Relaxed crystal structures

HgZn2S3 (Fdd2), relaxed in r2SCANh:
{"group": "Fdd2", "cell": {"a": 7.875, "b": 23.63, "c": 11.054}, "sites": [["Hg", "16b", 0.003, 0.1706, 0], ["Zn", "8a", 0, 0, 0.4993], ["Zn", "8a", 0, 0, 0.9995], ["Zn", "16b", 0.0003, 0.165, 0.4996], ["S", "16b", 0.0011, 0.258, 0.1335], ["S", "16b", 0.0153, 0.4205, 0.6225], ["S", "16b", 0.0165, 0.0824, 0.6175]]}

HgCd2S3 (Fdd2), relaxed in r2SCANh:
{"group": "Fdd2", "cell": {"a": 8.318, "b": 24.953, "c": 11.774}, "sites": [["Hg", "16b", 0.0001, 0.1669, 0], ["Cd", "8a", 0, 0, 0.5002], ["Cd", "8a", 0, 0, 0.9995], ["Cd", "16b", -0.0006, 0.1665, 0.5005], ["S", "16b", -0.0001, 0.2507, 0.126], ["S", "16b", 0.0018, 0.4171, 0.6249], ["S", "16b", 0.0015, 0.0832, 0.6245]]}

CdZn2S3 (Fdd2), relaxed in r2SCANh:
{"group": "Fdd2", "cell": {"a": 7.86, "b": 23.589, "c": 11.038}, "sites": [["Cd", "16b", 0.0017, 0.17, 0], ["Zn", "8a", 0, 0, 0.4993], ["Zn", "8a", 0, 0, 0.9997], ["Zn", "16b", 0.0003, 0.1651, 0.4994], ["S", "16b", 0.0011, 0.2573, 0.1325], ["S", "16b", 0.0138, 0.4202, 0.6227], ["S", "16b", 0.0146, 0.0825, 0.6182]]}

HgCd2Se3 (Fdd2), relaxed in r2SCANh:
{"group": "Fdd2", "cell": {"a": 8.675, "b": 26.032, "c": 12.277}, "sites": [["Hg", "16b", 0.0001, 0.1669, 0], ["Cd", "8a", 0, 0, 0.5004], ["Cd", "8a", 0, 0, 0.9997], ["Cd", "16b", -0.0001, 0.1665, 0.5007], ["Se", "16b", -0.0002, 0.2506, 0.126], ["Se", "16b", 0.0013, 0.417, 0.6249], ["Se", "16b", 0.0017, 0.0833, 0.6247]]}

HgZn2Se3 (Fdd2), relaxed in r2SCANh:
{"group": "Fdd2", "cell": {"a": 8.247, "b": 24.748, "c": 11.597}, "sites": [["Hg", "16b", 0.0023, 0.1705, 0], ["Zn", "8a", 0, 0, 0.4999], ["Zn", "8a", 0, 0, 0.9998], ["Zn", "16b", 0.0002, 0.1651, 0.5001], ["Se", "16b", 0.001, 0.2575, 0.1333], ["Se", "16b", 0.0144, 0.4202, 0.6228], ["Se", "16b", 0.0154, 0.0825, 0.6185]]}
